Relaxed structures: R-3m KYS2(0001) on Pm-3m BaSnO3(100)

6 cells of KYS2(0001) on 5 of BaSnO3(100), with [11-20] along [010]; the film is strained by +2.4% and −1.5% in the plane and −0.2% along its normal. The learned potential PET-MAD placed the film on the substrate, for up to three pairs of terminations. DFT then relaxed up to 6 Å on each side of the interface, with the rest of the substrate held and the rest of the film rigid, and the same atoms of each slab alone.

The interface (25 Ba, 18 K, 75 O, 36 S, 25 Sn and 18 Y atoms), relaxed in r2SCAN+rVV10:
197
Lattice="4.1233 0 0 0 20.6164 0 0 0 56" pbc="T T F"
O 2.059 2.06 7.091
O 2.059 6.183 7.091
O 2.059 10.307 7.091
O 2.059 14.43 7.091
O 2.059 18.553 7.091
Ba 0.001 -0.001 7.215
Ba 0.001 4.122 7.215
Ba 0.001 8.245 7.215
Ba 0.001 12.369 7.215
Ba 0.001 16.492 7.215
Sn 2.061 2.059 9.13
Sn 2.061 6.183 9.13
Sn 2.061 10.306 9.13
Sn 2.061 14.429 9.13
Sn 2.061 18.552 9.13
O 2.062 -0.002 9.152
O 0 2.06 9.152
O 2.062 4.122 9.152
O 0 6.183 9.152
O 2.062 8.245 9.152
O 0 10.307 9.152
O 2.062 12.368 9.152
O 0 14.43 9.152
O 2.062 16.491 9.152
O 0 18.553 9.152
O 2.061 2.062 11.201
Ba 4.121 4.12 11.23
O 2.061 6.185 11.201
Ba 4.121 8.244 11.23
O 2.061 10.309 11.201
Ba 4.121 12.367 11.23
O 2.061 14.432 11.201
Ba 4.121 16.49 11.23
O 2.061 18.555 11.201
Ba 4.121 20.614 11.23
O 2.062 0 13.264
O 0 2.062 13.264
Sn 2.062 2.062 13.264
O 2.062 4.123 13.264
O 0 6.185 13.264
Sn 2.062 6.185 13.264
O 2.062 8.246 13.264
O 0 10.308 13.264
Sn 2.062 10.308 13.264
O 2.062 12.37 13.264
O 0 14.431 13.264
Sn 2.062 14.431 13.264
O 2.062 16.493 13.264
O 0 18.555 13.264
Sn 2.062 18.555 13.264
Ba 0 0 15.326
O 2.062 2.062 15.326
Ba 0 4.123 15.326
O 2.062 6.185 15.326
Ba 0 8.246 15.326
O 2.062 10.308 15.326
Ba 0 12.37 15.326
O 2.062 14.431 15.326
Ba 0 16.493 15.326
O 2.062 18.555 15.326
O 2.062 0 17.387
O 0 2.062 17.387
Sn 2.062 2.062 17.387
O 2.062 4.123 17.387
O 0 6.185 17.387
Sn 2.062 6.185 17.387
O 2.062 8.246 17.387
O 0 10.308 17.387
Sn 2.062 10.308 17.387
O 2.062 12.37 17.387
O 0 14.431 17.387
Sn 2.062 14.431 17.387
O 2.062 16.493 17.387
O 0 18.555 17.387
Sn 2.062 18.555 17.387
Ba 0 0 19.449
O 2.062 2.062 19.449
Ba 0 4.123 19.449
O 2.062 6.185 19.449
Ba 0 8.246 19.449
O 2.062 10.308 19.449
Ba 0 12.37 19.449
O 2.062 14.431 19.449
Ba 0 16.493 19.449
O 2.062 18.555 19.449
O 2.062 0 21.527
O 0 2.06 21.525
Sn 2.062 2.067 21.512
O 2.062 4.128 21.536
O 0 6.18 21.522
Sn 2.062 6.191 21.51
O 2.062 8.247 21.497
O 0 10.315 21.507
Sn 2.062 10.306 21.5
O 2.062 12.372 21.525
O 0 14.44 21.519
Sn 2.062 14.432 21.509
O 2.062 16.497 21.52
O 0 18.557 21.527
Sn 2.062 18.556 21.504
Ba 0.001 0.023 23.599
O 2.062 2.027 23.581
Ba 0.001 4.144 23.613
O 2.062 6.246 23.583
Ba 0.001 8.25 23.598
O 2.062 10.263 23.556
Ba 0.001 12.371 23.589
O 2.062 14.475 23.577
Ba 0.001 16.467 23.594
O 2.062 18.551 23.578
O 2.063 4.152 25.527
O 2.063 12.36 25.506
Sn 2.063 2.12 25.62
Sn 2.063 6.184 25.624
O 0.001 10.275 25.602
Sn 2.063 10.346 25.579
Sn 2.063 14.377 25.625
O 0.001 14.453 25.621
Sn 2.063 18.544 25.59
O 2.063 0.005 25.739
O 0.001 2.024 25.654
O 0.001 6.27 25.661
O 2.063 16.474 25.741
O 0.001 18.543 25.724
O 2.063 8.276 25.77
K 0.002 0.052 27.585
K 0.002 8.415 27.629
K 0.002 16.302 27.593
S 2.064 14.856 29.437
S 0.004 11.264 29.542
S 0.004 4.556 29.646
S 2.065 1.067 29.671
S 2.065 7.851 29.738
S 0.004 18.35 29.703
Y 0.003 13.636 30.879
Y 2.066 3.434 31.003
Y 2.065 10.248 31.033
Y 2.065 17.139 31.067
Y 0.004 0.002 31.196
Y 0.004 6.773 31.182
S 2.065 12.605 32.45
S 0.004 15.943 32.485
S 0.004 2.311 32.586
S 0.004 9.151 32.593
S 2.065 19.426 32.625
S 2.065 5.666 32.651
K 2.066 1.152 34.707
K 0.004 4.588 34.707
K 2.066 8.024 34.707
K 0.004 11.46 34.707
K 2.066 14.896 34.707
K 0.004 18.332 34.707
S 2.064 3.432 36.86
S 0.003 6.868 36.86
S 2.064 10.304 36.86
S 0.003 13.74 36.86
S 2.064 17.176 36.86
S 0.003 20.612 36.86
Y 0.004 2.297 38.337
Y 2.066 5.733 38.337
Y 0.004 9.169 38.337
Y 2.066 12.605 38.337
Y 0.004 16.041 38.337
Y 2.066 19.478 38.337
S 2.066 1.161 39.814
S 0.004 4.597 39.814
S 2.066 8.033 39.814
S 0.004 11.469 39.814
S 2.066 14.905 39.814
S 0.004 18.342 39.814
K 0.004 0.006 41.965
K 2.066 3.442 41.965
K 0.004 6.879 41.965
K 2.066 10.315 41.965
K 0.004 13.751 41.965
K 2.066 17.187 41.965
S 0.002 2.337 44.096
S 2.063 5.74 44.094
S 0.002 9.209 44.096
S 2.063 12.613 44.094
S 0.002 16.081 44.096
S 2.063 19.485 44.094
Y 2.062 1.169 45.561
Y 0.001 4.644 45.595
Y 2.062 8.041 45.561
Y 0.001 11.517 45.595
Y 2.062 14.913 45.561
Y 0.001 18.389 45.595
S 0.004 0.067 47.036
S 0.004 6.939 47.036
S 0.004 13.812 47.036
S 2.064 3.495 47.072
S 2.064 10.367 47.072
S 2.064 17.239 47.072
K 0.004 2.364 48.904
K 0.004 9.236 48.904
K 0.004 16.108 48.904

The strained slab of R-3m KYS2(0001) alone (18 K, 36 S and 18 Y atoms), relaxed in r2SCAN+rVV10:
72
Lattice="4.1233 0 0 0 20.6164 0 0 0 34.56" pbc="T T F"
K 0.005 2.23 6.737
K 0.007 9.106 6.736
K 0.007 15.977 6.737
S 2.067 1.103 8.537
S 2.068 7.976 8.536
S 2.068 14.848 8.536
S 0.006 4.538 8.566
S 0.006 11.41 8.566
S 0.006 18.282 8.566
Y 2.068 3.433 10.041
Y 0.006 6.824 10.019
Y 2.068 10.305 10.041
Y 0.006 13.696 10.02
Y 2.068 17.177 10.041
Y 0.006 20.568 10.021
S 0.006 2.27 11.507
S 2.067 5.735 11.509
S 0.006 9.142 11.507
S 2.068 12.607 11.51
S 0.006 16.013 11.507
S 2.067 19.478 11.51
K 2.067 1.169 13.651
K 0.005 4.605 13.651
K 2.067 8.041 13.651
K 0.005 11.477 13.651
K 2.067 14.913 13.651
K 0.005 18.349 13.651
S 0.004 0.013 15.804
S 2.066 3.449 15.804
S 0.004 6.885 15.804
S 2.066 10.322 15.804
S 0.004 13.758 15.804
S 2.066 17.194 15.804
Y 0.005 2.315 17.281
Y 2.067 5.751 17.281
Y 0.005 9.187 17.281
Y 2.067 12.623 17.281
Y 0.005 16.059 17.281
Y 2.067 19.495 17.281
S 2.067 1.179 18.759
S 0.005 4.615 18.759
S 2.067 8.051 18.759
S 0.005 11.487 18.759
S 2.067 14.923 18.759
S 0.005 18.359 18.759
K 0.005 0.024 20.91
K 2.067 3.46 20.91
K 0.005 6.896 20.91
K 2.067 10.332 20.91
K 0.005 13.768 20.91
K 2.067 17.204 20.91
S 0.003 2.354 23.041
S 2.065 5.758 23.038
S 0.003 9.226 23.041
S 2.065 12.63 23.038
S 0.003 16.098 23.041
S 2.065 19.502 23.038
Y 2.063 1.186 24.505
Y 0.002 4.662 24.539
Y 2.063 8.059 24.505
Y 0.002 11.534 24.539
Y 2.063 14.931 24.505
Y 0.002 18.406 24.539
S 0.005 0.085 25.98
S 2.065 3.512 26.016
S 0.005 6.957 25.98
S 2.065 10.384 26.016
S 0.005 13.829 25.98
S 2.065 17.256 26.016
K 0.006 2.381 27.848
K 0.006 9.253 27.848
K 0.006 16.125 27.848

The interface (25 Ba, 18 K, 75 O, 36 S, 25 Sn and 18 Y atoms), relaxed in r2SCAN+rVV10:
197
Lattice="4.1233 0 0 0 20.6164 0 0 0 56" pbc="T T F"
O 2.064 -0.002 6.992
Sn 2.06 2.06 7.011
O 4.122 2.059 6.992
O 2.064 4.122 6.992
Sn 2.06 6.184 7.011
O 4.122 6.182 6.992
O 2.064 8.245 6.992
Sn 2.06 10.307 7.011
O 4.122 10.306 6.992
O 2.064 12.368 6.992
Sn 2.06 14.43 7.011
O 4.122 14.429 6.992
O 2.064 16.491 6.992
Sn 2.06 18.553 7.011
O 4.122 18.552 6.992
O 2.062 2.061 9.037
Ba 4.122 4.12 8.983
O 2.062 6.184 9.037
Ba 4.122 8.243 8.983
O 2.062 10.307 9.037
Ba 4.122 12.366 8.983
O 2.062 14.43 9.037
Ba 4.122 16.49 8.983
O 2.062 18.554 9.037
Ba 4.122 20.613 8.983
O 2.064 -0.002 11.093
O 0.001 2.061 11.093
Sn 2.062 2.06 11.099
O 2.064 4.122 11.093
O 0.001 6.184 11.093
Sn 2.062 6.183 11.099
O 2.064 8.245 11.093
O 0.001 10.308 11.093
Sn 2.062 10.306 11.099
O 2.064 12.368 11.093
O 0.001 14.431 11.093
Sn 2.062 14.43 11.099
O 2.064 16.491 11.093
O 0.001 18.554 11.093
Sn 2.062 18.553 11.099
Ba 0 0 13.153
O 2.062 2.062 13.153
Ba 0 4.123 13.153
O 2.062 6.185 13.153
Ba 0 8.246 13.153
O 2.062 10.308 13.153
Ba 0 12.37 13.153
O 2.062 14.431 13.153
Ba 0 16.493 13.153
O 2.062 18.555 13.153
O 2.062 0 15.215
O 0 2.062 15.215
Sn 2.062 2.062 15.215
O 2.062 4.123 15.215
O 0 6.185 15.215
Sn 2.062 6.185 15.215
O 2.062 8.246 15.215
O 0 10.308 15.215
Sn 2.062 10.308 15.215
O 2.062 12.37 15.215
O 0 14.431 15.215
Sn 2.062 14.431 15.215
O 2.062 16.493 15.215
O 0 18.555 15.215
Sn 2.062 18.555 15.215
Ba 0 0 17.276
O 2.062 2.062 17.276
Ba 0 4.123 17.276
O 2.062 6.185 17.276
Ba 0 8.246 17.276
O 2.062 10.308 17.276
Ba 0 12.37 17.276
O 2.062 14.431 17.276
Ba 0 16.493 17.276
O 2.062 18.555 17.276
O 2.062 0 19.338
O 0 2.062 19.338
Sn 2.062 2.062 19.338
O 2.062 4.123 19.338
O 0 6.185 19.338
Sn 2.062 6.185 19.338
O 2.062 8.246 19.338
O 0 10.308 19.338
Sn 2.062 10.308 19.338
O 2.062 12.37 19.338
O 0 14.431 19.338
Sn 2.062 14.431 19.338
O 2.062 16.493 19.338
O 0 18.555 19.338
Sn 2.062 18.555 19.338
Ba 0 0.018 21.366
O 2.062 2.096 21.41
Ba 0 4.123 21.4
O 2.062 6.152 21.409
Ba 0 8.233 21.361
O 2.062 10.324 21.383
Ba 0 12.39 21.38
O 2.062 14.433 21.406
Ba 0 16.475 21.381
O 2.062 18.542 21.384
O 2.062 0.003 23.396
O 2.062 8.246 23.387
O 0.001 10.315 23.412
Sn 2.062 10.318 23.43
O 0.001 18.549 23.418
Sn 2.062 18.549 23.431
O 0.001 2.067 23.477
Sn 2.062 2.068 23.5
O 0.001 6.185 23.477
Sn 2.062 6.181 23.497
O 2.062 12.373 23.472
O 0 14.433 23.475
Sn 2.062 14.434 23.5
O 2.062 16.494 23.473
O 2.062 4.127 23.558
Ba 0.002 8.32 25.288
Ba 0.002 20.528 25.314
Ba 0.002 12.287 25.436
Ba 0.001 16.59 25.444
O 2.062 1.99 25.538
Ba 0.001 4.133 25.53
O 2.062 6.278 25.541
O 2.062 10.262 25.455
O 2.062 14.431 25.531
O 2.062 18.601 25.456
K 2.068 0.925 27.924
K 2.067 7.457 27.96
K 2.069 14.421 28.02
S 2.07 16.811 29.706
S 0.007 20.277 29.663
S 2.07 3.144 29.753
S 0.007 6.467 29.786
S 2.07 9.906 29.759
S 0.008 13.308 29.761
Y 2.07 19.11 31.143
Y 0.008 1.977 31.208
Y 0.008 8.823 31.228
Y 2.07 12.186 31.234
Y 0.008 15.699 31.207
Y 2.069 5.367 31.276
S 0.008 18.017 32.648
S 2.07 0.802 32.656
S 0.008 4.24 32.736
S 2.07 7.681 32.725
S 0.008 11.113 32.725
S 2.07 14.548 32.679
K 2.07 3.132 34.837
K 0.008 6.568 34.837
K 2.07 10.004 34.837
K 0.008 13.44 34.837
K 2.07 16.876 34.837
K 0.008 20.312 34.837
S 0.007 1.976 36.99
S 2.069 5.412 36.99
S 0.007 8.848 36.99
S 2.069 12.284 36.99
S 0.007 15.72 36.99
S 2.069 19.156 36.99
Y 2.07 0.841 38.467
Y 0.008 4.277 38.467
Y 2.07 7.713 38.467
Y 0.008 11.149 38.467
Y 2.07 14.585 38.467
Y 0.008 18.022 38.467
S 2.07 3.141 39.945
S 0.008 6.577 39.945
S 2.07 10.014 39.945
S 0.008 13.45 39.945
S 2.07 16.886 39.945
S 0.008 20.322 39.945
K 0.008 1.986 42.096
K 2.07 5.423 42.096
K 0.008 8.859 42.096
K 2.07 12.295 42.096
K 0.008 15.731 42.096
K 2.07 19.167 42.096
S 2.068 0.881 44.227
S 0.006 4.285 44.225
S 2.068 7.753 44.227
S 0.006 11.157 44.225
S 2.068 14.625 44.227
S 0.006 18.029 44.225
Y 2.067 3.188 45.725
Y 0.005 6.585 45.692
Y 2.067 10.061 45.725
Y 0.005 13.457 45.692
Y 2.067 16.933 45.725
Y 0.005 20.329 45.692
S 0.007 2.039 47.203
S 2.07 5.484 47.167
S 0.007 8.911 47.203
S 2.07 12.356 47.167
S 0.007 15.783 47.203
S 2.07 19.228 47.167
K 2.07 0.907 49.034
K 2.07 7.78 49.034
K 2.07 14.652 49.034
